Relaxed point defects in Cr2B (I4/mcm)

Each is one defect in a periodic cell, named by the atoms that it adds and removes. Nearby atoms may have rearranged, and its site needn't be the most stable one. Unless it was free, the lattice is the bulk crystal's, which may come from another functional.

Cu in place of one Cr atom (B32Cr63Cu), relaxed in r2SCAN:
96
Lattice="-10.2158 0 0 5.1079 5.1079 8.4909 0 20.4316 16.9818" pbc="T T T"
Cr -9.37 1.706 2.107
Cr -4.255 1.701 2.122
B -7.655 2.552 3.168
B -2.55 2.557 3.179
Cr -4.248 3.413 4.246
Cr 0.855 3.407 4.238
Cr -6.807 4.259 4.245
Cr -1.697 4.258 4.24
B -5.104 5.111 5.314
B 0.006 5.107 5.303
Cr -3.395 4.261 6.371
Cr 1.7 4.253 6.375
Cr -6.816 5.952 6.371
Cr -1.692 5.953 6.361
Cr -4.262 6.814 6.386
Cr 0.852 6.809 6.371
B -5.102 5.098 7.419
B -0.001 5.115 7.449
B -7.67 7.667 7.419
B -2.541 7.67 7.365
Cr -3.398 5.955 8.492
Cr 1.712 5.958 8.492
Cr -5.997 6.771 8.492
Cr -0.88 6.828 8.492
Cu -4.267 8.502 8.491
Cr 0.852 8.514 8.492
Cr -6.814 9.37 8.492
Cr -1.708 9.365 8.492
B -2.542 7.67 9.618
B 2.546 7.667 9.565
B -5.099 10.227 9.62
B -0.004 10.213 9.552
Cr -5.954 8.506 10.598
Cr -0.831 8.511 10.628
Cr -3.384 9.384 10.638
Cr 1.708 9.373 10.613
Cr -6.815 11.077 10.623
Cr -1.702 11.067 10.625
Cr -9.362 11.923 10.614
Cr -4.257 11.938 10.629
B -5.109 10.222 11.659
B 0.005 10.221 11.682
B -7.662 12.775 11.681
B -2.547 12.774 11.682
Cr -3.402 11.069 12.736
Cr 1.705 11.071 12.744
Cr -5.954 11.922 12.737
Cr -0.844 11.925 12.744
Cr -4.248 13.629 12.737
Cr 0.855 13.623 12.746
Cr -6.807 14.475 12.738
Cr -1.697 14.474 12.744
B -2.55 12.773 13.805
B 2.562 12.768 13.815
B -5.103 15.329 13.793
B -0.001 15.33 13.815
Cr -5.939 13.619 14.846
Cr 1.724 14.492 14.836
Cr -6.809 16.175 14.849
Cr -9.365 17.045 14.846
Cr -0.846 13.614 14.877
Cr -3.399 14.481 14.862
Cr -1.707 16.185 14.852
Cr -4.254 17.03 14.861
B -5.112 15.321 15.922
B 0.009 15.335 15.855
B -7.664 17.873 15.923
B -2.545 17.875 15.94
Cr -3.404 16.162 16.983
Cr 1.704 16.168 16.983
Cr -5.959 17.025 16.983
Cr -0.833 16.996 16.983
Cr -4.262 18.722 16.983
Cr 0.853 18.728 16.983
Cr -6.822 19.581 16.983
Cr -1.702 19.589 16.983
B -2.545 17.875 18.025
B 2.552 17.873 18.042
B -5.109 20.439 18.025
B 0.006 20.422 18.055
Cr -5.954 18.73 19.105
Cr -0.852 18.729 19.104
Cr -3.407 19.577 19.099
Cr 1.713 19.584 19.104
Cr -6.8 21.277 19.113
Cr -1.708 21.276 19.104
B -5.102 20.43 20.172
B 0.004 20.435 20.16
Cr -3.402 21.285 21.229
Cr 1.705 21.287 21.222
Cr -5.955 22.138 21.228
Cr -0.844 22.141 21.221
B -2.547 22.99 22.284
B 2.554 22.991 22.285
Cr -0.846 23.838 23.352
Cr 4.256 23.837 23.352

Cu in place of one B atom (B31Cr64Cu), relaxed in r2SCAN:
96
Lattice="-10.2158 0 0 5.1079 5.1079 8.4909 0 20.4316 16.9818" pbc="T T T"
Cr -4.268 1.716 2.127
Cr -9.326 1.792 2.179
B -7.637 2.57 3.213
B -2.57 2.579 3.213
Cr -4.264 3.404 4.251
Cr 0.85 3.412 4.25
Cr -6.812 4.264 4.251
Cr -1.702 4.261 4.251
B -5.108 5.108 5.327
B 0 5.108 5.307
Cr -3.406 4.249 6.366
Cr 1.696 4.257 6.363
Cr -6.81 5.967 6.366
Cr -1.696 5.958 6.363
Cr -9.368 6.81 6.363
Cr -4.249 6.81 6.366
B -5.108 5.108 7.419
B 0 5.108 7.436
B -7.687 7.678 7.4
B -2.538 7.687 7.4
Cr -3.316 5.998 8.435
Cr -5.998 6.9 8.435
Cr 1.704 5.962 8.489
Cr -0.84 6.824 8.486
Cr -4.254 8.512 8.489
Cr 0.844 8.518 8.491
Cr -6.824 9.376 8.486
Cr -1.697 9.372 8.491
B -2.543 7.673 9.552
B 2.543 7.673 9.552
B -5.108 10.216 9.552
B 0 10.216 9.552
Cr -0.844 8.518 10.614
Cr 4.254 8.512 10.616
Cr -3.392 9.376 10.618
Cr 1.697 9.372 10.614
Cr -6.824 11.056 10.618
Cr -1.697 11.06 10.614
Cr -4.254 11.92 10.616
Cr 0.844 11.913 10.614
B -5.108 10.216 11.669
B 0 10.216 11.678
B -2.538 12.745 11.704
B -7.687 12.754 11.704
Cr -3.406 11.063 12.742
Cr 1.704 11.059 12.742
Cr -5.958 11.911 12.741
Cr -0.844 11.92 12.742
Cr -4.249 13.622 12.739
Cr 0.847 13.622 12.742
Cr -6.81 14.465 12.739
Cr -1.696 14.473 12.741
B -2.552 12.772 13.798
B 2.556 12.767 13.798
B -5.108 15.324 13.777
B 0 15.324 13.798
Cr -5.951 13.62 14.853
Cr -0.85 13.628 14.854
Cr -3.404 14.48 14.853
Cr 1.702 14.476 14.854
Cr -6.812 16.167 14.853
Cr -1.702 16.171 14.854
Cr -4.264 17.028 14.853
Cr 0.85 17.019 14.854
B -5.108 15.324 15.918
B 0 15.324 15.927
B -7.637 17.862 15.891
B -2.57 17.852 15.891
Cr 0.89 18.64 16.926
Cr -1.792 19.542 16.926
Cr -3.411 16.168 16.982
Cr 1.716 16.163 16.977
Cr -5.952 17.021 16.982
Cr -0.854 17.028 16.979
Cr -4.268 18.715 16.977
Cr -6.812 19.577 16.979
B -2.565 17.867 18.043
B 2.565 17.867 18.043
B -5.108 20.432 18.043
Cu 0 20.432 18.043
Cr 4.268 18.715 19.109
Cr -3.404 19.577 19.107
Cr -6.812 21.286 19.107
Cr -0.89 18.64 19.161
Cr 1.792 19.542 19.161
Cr -1.792 21.321 19.161
B -5.108 20.432 20.16
B 0 20.432 20.177
Cr -3.412 21.282 21.232
Cr 1.702 21.29 21.23
Cr -5.955 22.134 21.232
Cr -0.859 22.133 21.23
B -2.556 22.983 22.289
B 2.552 22.988 22.289
Cr -0.847 23.837 23.345
Cr 4.249 23.838 23.347
